Relaxed structures: amorphous In56Sn38Ga6 oxide

A learned potential made each cell by melting and quenching, and DFT then relaxed it at 0 K.

A cell of the glass, with its volume free (Ga2In20O61Sn14), relaxed in r2SCAN+rVV10:
97
Lattice="10.7736 0 0 0 10.7736 0 0 0 10.7736" pbc="T T T"
O 6.431 5.773 0.048
O 0.796 1.581 0.224
O 7.431 8.37 0.347
Sn 10.173 3.233 0.433
Ga 3.315 7.921 0.488
O 9.884 10.037 0.461
O 3.585 1.08 0.565
O 1.908 9.054 0.722
Sn 4.808 4.878 0.881
O 3.349 6.226 1.214
O 5.974 3.224 1.275
O 4.68 8.986 1.376
In 8.237 0.377 1.452
In 0.067 8.342 1.496
O 3.331 3.559 1.599
In 2.016 0.138 1.715
Sn 7.31 6.86 1.668
O 9.002 2.308 1.796
Sn 4.713 1.817 2.052
O 0.136 4.139 2.188
O 6.229 0.5 2.348
O 8.309 5.227 2.34
In 2.08 4.943 2.581
O 5.692 5.745 2.562
O 9.127 7.663 2.639
O 0.926 6.715 2.668
O 1.063 1.403 3.05
In 6.899 3.903 3.082
O 3.676 0.428 3.205
O 1.035 9.435 3.216
Sn 5.188 9.782 3.233
O 6.604 8.121 3.296
O 8.724 10.375 3.301
In 10.214 2.621 3.551
In 9.942 5.791 3.599
O 4.901 2.967 3.758
Ga 8.277 8.679 3.963
In 2.047 7.889 4.171
O 7.768 2.472 4.283
O 3.092 5.975 4.313
In 5.082 6.653 4.414
O 4.035 8.561 4.367
O 1.911 3.74 4.585
In 0.906 0.135 4.698
O 9.986 4.16 4.94
O 6.179 10.372 4.987
In 8.153 0.533 5.125
O 6.459 5.045 5.101
Sn 3.562 2.681 5.167
O 10.158 1.399 5.323
O 0.603 6.673 5.273
O 8.716 6.855 5.279
O 8.804 9.333 5.67
O 2.483 1.124 5.776
Sn 1.912 5.265 6.034
In 6.97 3.169 6.06
O 1.014 9.22 6.057
Sn 10.155 7.997 6.243
O 5.825 7.491 6.256
O 5.161 2.215 6.463
Sn 7.309 6.183 6.617
In 5.292 9.491 6.615
In 10.095 3.074 6.822
O 3.361 4.011 6.772
O 2.914 6.819 6.927
O 8.102 1.603 6.985
O 8.258 4.378 7.219
O 3.425 9.803 7.415
O 0.57 4.768 7.537
Sn 2.275 0.664 7.702
O 5.731 5.151 7.885
O 0.502 1.661 7.997
In 1.957 8.387 8.049
O 10.622 7.6 8.112
Sn 4.737 3.275 8.163
O 6.184 10.225 8.339
O 7.915 6.844 8.403
In 4.074 6.278 8.597
O 9.04 10.201 8.622
O 3.379 1.919 8.744
Sn 7.524 0.952 8.812
O 6.503 2.781 8.986
O 1.383 10.177 9.008
In 7.473 4.761 9.277
Sn 0.324 5.788 9.379
O 2.096 6.805 9.492
Sn 10.533 0.427 9.617
In 8.896 8.327 9.562
O 4.366 8.033 9.671
O 9.145 1.905 9.807
O 4.014 4.373 9.768
O 9.393 4.648 9.976
O 1.068 4.203 10.415
In 5.742 9.484 10.354
In 2.539 2.747 10.501
O 6.928 0.39 10.63
O 10.196 7.11 10.669

A cell of the glass, with its volume free (Ga3In21O64Sn14), relaxed in r2SCAN+rVV10:
102
Lattice="10.9109 0 0 0 10.9109 0 0 0 10.9109" pbc="T T T"
O 1.086 0.231 0.257
O 6.933 1.994 0.267
O 0.702 5.485 0.548
O 10.667 8.724 0.515
O 3.912 1.149 0.653
Sn 0.175 3.551 0.72
O 9.8 1.979 0.93
In 7.98 3.546 1.143
In 10.051 6.736 1.247
O 6.221 10.457 1.178
In 10.1 10.772 1.205
Ga 5.577 1.366 1.443
O 5.284 6.068 1.523
O 7.903 7.287 1.539
O 1.949 3.061 1.636
Sn 3.786 4.59 1.685
In 4.038 7.849 1.722
O 2.58 9.376 1.805
In 2.265 0.893 1.907
O 9.718 4.549 2.008
O 4.982 3.138 2.299
O 2.825 6.134 2.504
O 8.638 10.814 2.693
O 0.44 0.407 2.988
O 7.414 4.188 3.024
O 10.799 7.367 3.05
In 6.818 6.436 3.078
O 5.713 0.765 3.236
In 6.884 9.824 3.177
O 5.453 8.154 3.363
O 2.8 1.148 4.002
Sn 9.302 4.254 4.039
In 1.405 6.223 4.002
Ga 9.639 0.459 4.129
In 5.764 3.516 4.27
O 0.47 4.361 4.259
In 1.539 10.031 4.306
O 9.538 2.303 4.433
Ga 9.765 7.87 4.549
O 8.053 8.604 4.493
O 3.509 9.58 4.539
O 8.657 6.139 4.625
O 3.587 3.933 4.691
O 5.744 5.647 4.658
Sn 4.554 0.481 4.828
O 10.457 9.723 4.788
In 1.752 2.809 4.878
O 3.131 6.771 5.402
Sn 4.711 8.175 5.403
O 5.899 9.951 5.374
O 5.906 1.919 5.622
O 7.81 3.906 5.568
O 0.267 7.081 5.576
O 8.653 0.31 5.93
O 0.711 1.444 6.121
Sn 7.097 5.701 6.191
Sn 3.559 5.046 6.424
In 8.769 2.325 6.537
O 6.36 7.549 6.487
In 7.56 9.364 6.516
O 1.494 9.604 6.482
O 4.002 0.743 6.751
O 2.104 3.755 6.896
In 10.537 10.53 6.905
O 5.404 4.631 7.015
In 1.275 7.588 7.269
O 4.049 8.662 7.331
O 10.148 3.77 7.362
O 9.362 8.872 7.439
Sn 5.696 1.468 7.594
Sn 0.777 2.52 7.895
In 2.812 10.405 7.854
O 7.809 5.474 8.026
O 2.959 6.308 8.069
O 7.394 2.441 8.21
O 10.072 1.225 8.272
O 6.382 10.644 8.393
O 0.325 6.199 8.552
O 2.079 1.229 8.691
Sn 9.589 5.144 8.783
O 4.766 2.598 8.903
In 5.981 4.284 9.042
O 0.836 8.975 8.95
Sn 4.186 7.804 9.168
O 5.498 6.334 9.264
O 7.509 8.341 9.498
In 9.645 8.575 9.495
O 1.189 3.44 9.737
O 3.435 9.698 9.695
In 8.699 1.686 9.818
In 1.952 5.542 9.81
In 3.084 2.353 10.117
O 9.445 3.716 10.168
O 9.131 6.56 10.218
Sn 6.69 9.961 10.278
O 8.715 10.545 10.371
O 3.624 4.397 10.617
O 7.008 4.796 10.743
Sn 6.895 6.791 10.71
O 2.77 7.371 10.656
Sn 1.733 9.247 10.814
O 5.379 8.337 10.873

A cell of the glass, with its volume free (Ga2In22O64Sn14), relaxed in r2SCAN+rVV10:
102
Lattice="10.9958 0 0 0 10.9958 0 0 0 10.9958" pbc="T T T"
O 9.436 0.746 0.011
O 9.019 8.196 0.654
O 3.563 9.202 0.823
In 1.862 1.768 0.999
In 8.802 4.284 1.045
O 10.377 5.876 0.995
O 0.043 9.608 1.148
Sn 8.991 10.217 1.141
In 7.089 7.484 1.174
O 3.832 6.29 1.316
In 5.131 10.66 1.349
O 5.328 3.795 1.528
Sn 0.073 7.65 1.59
O 7.013 9.724 1.646
O 3.718 1.186 1.944
O 0.833 3.456 1.861
Sn 2.269 4.969 1.918
O 7.757 5.643 2.342
O 6.391 1.402 2.648
O 9.177 2.883 2.661
O 1.482 6.627 2.699
O 5.768 7.598 2.739
In 3.62 8.027 2.69
O 1.089 1.037 2.873
In 5.492 5.541 2.871
O 9.082 10.791 3.045
Sn 4.773 2.571 3.078
O 3.135 3.755 3.217
O 1.969 9.105 3.332
O 4.52 9.98 3.276
O 10.239 7.766 3.465
Sn 0.128 2.669 3.646
In 2.719 0.029 3.729
Sn 8.093 1.493 3.699
In 9.174 5.998 3.953
O 3.87 6.365 4.029
In 6.258 9.363 4.044
O 5.751 4.003 4.227
O 7.848 8.14 4.407
O 10.711 4.514 4.483
In 1.162 7.788 4.65
O 4.15 1.524 4.696
O 9.856 1.487 4.829
In 9.309 9.588 4.793
O 7.319 10.984 5.067
O 1.291 2.301 5.439
O 7.892 5.653 5.494
O 7.611 2.551 5.555
O 0.198 9.547 5.65
Ga 3.772 6.118 5.826
O 2.812 10.591 5.82
Sn 3.22 2.695 6.039
O 5.399 8.78 6.017
Sn 6.545 4.273 6.09
O 0.075 6.763 6.113
O 2.732 4.614 6.21
O 2.715 7.588 6.236
In 7.156 7.481 6.306
In 6.216 1.081 6.529
Ga 9.28 2.039 6.513
In 0.462 4.69 6.497
O 5.426 5.922 6.619
In 1.093 0.358 6.703
O 5.144 2.891 6.791
O 8.892 8.772 6.831
Sn 3.63 9.207 6.971
O 9.787 3.595 7.326
Sn 10.787 8.342 7.397
O 10.248 0.729 7.458
O 2.575 1.738 7.7
O 5.047 10.92 7.787
O 7.3 4.694 7.958
O 1.455 9.465 7.997
O 7.887 1.667 8.067
O 6.926 7.712 8.349
O 1.218 4.718 8.408
O 10.113 6.792 8.717
Sn 8.479 3.495 8.947
O 3.78 9.166 9.039
In 9.092 0.172 9.073
In 5.958 5.96 9.116
O 3.827 6.351 9.079
In 3.044 4.327 9.233
O 10.169 9.297 9.215
In 5.858 9.47 9.215
In 3.556 0.766 9.259
O 5.114 4.057 9.376
Sn 8.627 7.834 9.582
O 7.746 9.746 9.853
In 0.221 5.512 10.054
In 1.034 9.601 10.218
O 9.886 3.874 10.26
O 1.81 0.454 10.369
O 5.397 0.702 10.486
O 3.392 2.543 10.518
O 7.719 6.172 10.458
Sn 3.556 7.554 10.633
O 5.61 7.816 10.633
O 7.438 3.139 10.697
Sn 5.471 2.771 10.826
O 1.43 7.603 10.773
O 2.006 4.888 10.961

A cell of the glass, with its volume free (Ga2In20O61Sn14), relaxed in r2SCAN+rVV10:
97
Lattice="10.8457 0 0 0 10.8457 0 0 0 10.8457" pbc="T T T"
Sn 6.856 1.511 0.055
Sn 4.682 5.9 0.183
O 6.365 6.982 0.48
Sn 1.072 0.988 0.637
Sn 9.778 4.135 0.566
In 3.975 2.866 0.768
O 0.802 5.004 0.76
Sn 7.09 8.773 0.956
O 8.198 2.583 1.116
O 5.627 4.395 1.164
In 3.814 10.302 1.4
O 5.394 1.294 1.549
O 0.03 2.543 1.498
O 3.491 6.482 1.73
O 2.724 1.205 1.85
O 8.793 8.657 1.913
In 0.724 8.677 2.034
O 5.482 9.242 2.066
O 0.092 10.694 2.109
O 8.96 5.099 2.199
In 9.455 1.447 2.499
O 3.025 3.743 2.502
Sn 1.909 5.382 2.501
In 6.893 4.99 2.645
O 2.716 9.011 2.619
O 7.731 0.267 2.786
O 0.446 6.781 2.857
In 4.449 7.673 3.175
Sn 6.115 1.313 3.427
O 6.337 6.821 3.559
In 2.679 2.138 3.773
O 6.356 3.26 3.763
In 8.482 9.35 3.785
O 0.527 4.276 3.989
Sn 9.911 5.725 3.951
O 9.093 2.704 4.215
O 4.357 0.873 4.256
O 2.745 6.413 4.423
O 8.996 7.457 4.547
O 0.951 1.281 4.66
O 8.024 5.139 4.789
O 0.843 8.785 5.037
O 4.466 8.808 4.977
O 6.927 1.218 5.29
Sn 10.695 2.742 5.398
O 2.846 3.452 5.358
O 7.13 9.118 5.41
Sn 7.475 3.281 5.513
Sn 7.141 6.997 5.511
Sn 2.663 8.227 5.473
O 9.59 10.064 5.468
O 10.768 6.033 5.892
In 1.882 5.209 6.149
In 0.776 10.598 6.143
In 4.648 10.689 6.111
O 5.517 6.183 6.229
In 10.108 7.966 6.371
Sn 7.989 10.831 6.458
O 9.292 1.635 6.611
Ga 3.989 3.188 6.745
O 5.805 3.311 6.668
O 2.757 9.944 6.747
O 0.454 3.69 6.982
O 2.739 7.156 7.151
O 3.864 1.465 7.334
O 8.199 3.976 7.288
O 8.451 6.897 7.296
O 6.2 10.721 7.494
O 3.363 4.672 7.701
O 0.784 0.856 7.85
Sn 4.548 6.48 7.909
In 9.838 5.046 7.954
O 0.319 8.751 7.999
O 8.626 10.137 8.216
O 6.004 7.993 8.415
In 6.562 3.465 8.602
O 0.809 5.823 8.631
In 2.645 0.656 8.724
In 9.861 1.673 8.655
Ga 6.869 9.589 8.828
O 7.843 1.904 9.21
O 5.782 5.355 9.16
In 1.705 7.612 9.181
In 7.467 6.673 9.307
O 10.491 3.407 9.605
In 1.626 4.208 9.656
O 3.686 7.128 9.667
In 10.039 9.366 9.685
O 8.746 5.199 9.932
O 5.317 2.368 9.968
O 8.188 8.476 10.079
O 2.175 2.182 10.182
O 10.319 0.46 10.343
O 3.405 4.511 10.525
O 2.551 10.403 10.521
O 6.527 10.369 10.559
O 0.579 8.295 10.82

A cell of the glass, with its volume free (Ga2In20O61Sn14), relaxed in r2SCAN+rVV10:
97
Lattice="10.779 0 0 0 10.779 0 0 0 10.779" pbc="T T T"
In 5.056 1.931 0.367
O 5.429 4.013 0.481
O 9.052 1.165 0.625
O 4.39 6.804 0.763
O 0.691 10.341 0.847
O 10.641 5.063 0.888
O 9.315 7.785 1.108
O 6.718 8.453 1.126
In 1.489 1.478 1.306
O 2.54 4.396 1.401
O 6.191 0.431 1.478
In 9.315 3.403 1.501
O 1.258 7.644 1.53
O 3.52 1.643 1.699
Sn 4.365 5.127 1.875
Sn 5.227 9.498 1.876
Sn 10.558 8.974 2.05
Ga 7.968 0.663 2.111
In 7.664 6.862 2.098
In 1.268 5.757 2.343
O 3.375 9.057 2.308
O 0.177 2.623 2.505
O 7.889 2.405 2.716
O 8.607 4.992 2.8
O 8.922 9.986 2.849
O 5.989 5.847 2.922
O 4.886 3.532 3.193
O 1.879 0.951 3.541
O 3.328 6.109 3.456
O 6.037 8.588 3.649
In 6.866 3.917 3.745
Sn 3.669 2.069 3.756
O 0.755 9.143 3.824
O 8.862 7.485 3.875
O 4.484 0.183 3.983
Sn 2.771 9.804 3.994
O 2.254 3.493 4.208
O 0.524 5.767 4.242
Sn 0.598 2.415 4.531
Sn 7.804 9.064 4.55
O 7.265 0.193 4.6
Sn 9.336 5.588 4.62
In 5.036 6.997 4.578
O 10.186 0.902 5.09
O 9.736 3.527 5.174
In 2.442 5.308 5.178
O 7.336 5.476 5.204
O 3.473 8.344 5.305
O 6.673 2.657 5.465
Sn 0.158 9.925 5.575
In 5.55 0.507 5.829
O 2.063 10.585 5.768
In 8.39 1.592 5.938
O 4.089 2.092 5.882
O 4.501 5.559 6.13
O 9.137 9.382 6.127
O 6.887 8.183 6.307
O 9.631 5.839 6.602
O 1.196 2.714 6.679
In 5.364 3.614 6.756
O 0.892 8.52 6.777
O 1.901 5.771 7.063
Sn 2.808 9.188 7.107
In 7.456 6.261 7.173
O 7.171 0.413 7.292
In 10.334 3.861 7.324
O 4.486 10.242 7.305
O 9.268 2.182 7.799
O 7.159 4.268 7.838
In 0.259 6.89 7.793
Sn 7.884 9.354 7.828
In 2.582 1.898 8.129
O 3.866 3.776 8.237
Sn 3.646 5.831 8.159
O 1.885 10.594 8.407
O 8.647 7.522 8.497
O 3.444 7.874 8.459
O 5.622 6.076 8.774
O 10.638 5.135 8.965
O 9.172 10.471 9.01
Ga 4.835 10.286 9.138
O 6.42 9.298 9.172
O 4.101 1.159 9.464
Sn 8.471 1.6 9.534
O 0.541 7.942 9.64
In 0.314 10.02 9.587
O 6.568 2.189 9.651
Sn 6.808 4.326 9.82
O 2.524 5.868 9.802
O 1.34 2.273 10.046
In 5.912 7.549 10.231
O 8.675 3.58 10.275
In 1.363 4.305 10.347
In 9.617 6.484 10.337
In 2.665 7.807 10.739
O 4.269 9.316 10.665
O 7.524 6.016 10.756

A cell of the glass, with its volume free (Ga2In20O61Sn14), relaxed in r2SCAN+rVV10:
97
Lattice="10.8528 0 0 0 10.8528 0 0 0 10.8528" pbc="T T T"
O 6.343 1.255 0.17
O 0.901 1.93 0.297
In 7.992 2.385 0.346
O 8.867 0.069 0.435
O 5.265 6.828 0.37
O 5.137 4.213 0.618
O 2.446 7.705 0.752
Sn 3.451 5.934 0.859
O 8.282 6.854 0.86
In 0.043 0.042 1.035
Sn 6.67 5.539 0.975
O 10.255 8.767 0.99
O 10.774 5.511 1.061
Sn 8.182 8.925 1.158
Sn 0.607 3.62 1.316
O 9.661 2.757 1.413
In 3.141 9.722 1.354
O 2.487 4.192 1.544
In 5.041 2.118 1.562
O 6.416 9.279 1.917
O 1.685 0.038 2.337
In 10.513 7.219 2.423
O 7.395 2.473 2.669
O 6.898 5.391 2.916
O 3.89 6.036 2.85
O 4.684 0.522 2.96
O 8.73 8.521 3.162
O 3.715 8.891 3.189
O 9.876 0.431 3.275
Sn 9.385 2.384 3.357
O 4.85 3.234 3.373
O 0.425 3.278 3.36
In 2.965 4.112 3.617
O 1.106 8.203 3.554
Sn 5.551 9.624 3.646
O 9.61 6.08 3.861
Sn 2.812 7.277 4.02
In 0.994 10.217 4.112
Sn 6.735 3.783 4.175
Ga 8.836 10.02 4.243
O 1.716 5.578 4.315
In 7.712 6.845 4.311
O 6.026 8.013 4.721
O 8.774 3.603 4.754
O 7.189 10.469 4.818
In 4.518 1.393 4.894
In 10.707 4.878 5.111
O 2.942 2.662 5.183
O 10.173 9.603 5.427
O 6.241 2.34 5.48
O 6.6 5.323 5.544
O 4.672 10.298 5.681
O 1.616 0.138 5.9
O 3.246 7.76 5.877
O 8.189 7.44 6.35
In 6.607 9.187 6.468
O 0.453 3.394 6.576
O 9.269 1.353 6.672
Ga 2.309 3.225 6.764
O 0.029 6.019 6.864
In 2.977 9.606 6.936
O 2.812 5.021 6.996
Sn 10.727 10.74 7.037
In 7.157 2.074 7.273
In 4.161 6.541 7.329
Sn 7.281 5.764 7.424
O 8.257 3.927 7.526
In 9.965 7.7 7.546
O 0.955 9.076 7.741
O 5.939 7.733 7.773
Sn 9.942 2.829 7.984
O 6.649 10.786 8.017
O 9.317 9.671 8.107
O 3.258 0.305 8.309
O 5.542 5.27 8.332
O 5.429 2.404 8.357
In 1.278 5.296 8.446
O 0.325 1.205 8.516
O 2.436 3.011 8.589
O 3.436 8.1 8.618
O 8.494 6.552 8.811
O 8.486 1.797 9.187
In 5.032 0.662 9.432
In 4.365 3.814 9.408
O 10.574 4.154 9.441
O 0.196 6.913 9.449
Sn 8.176 10.636 9.369
Sn 2.053 1.283 9.624
In 5.362 8.277 9.744
In 1.644 8.386 9.721
O 2.97 5.41 9.835
O 7.342 9.006 10.149
Sn 9.508 5.759 10.323
O 1.61 10.299 10.544
O 3.719 1.91 10.696
O 7.939 4.446 10.732
O 4.487 9.889 10.661
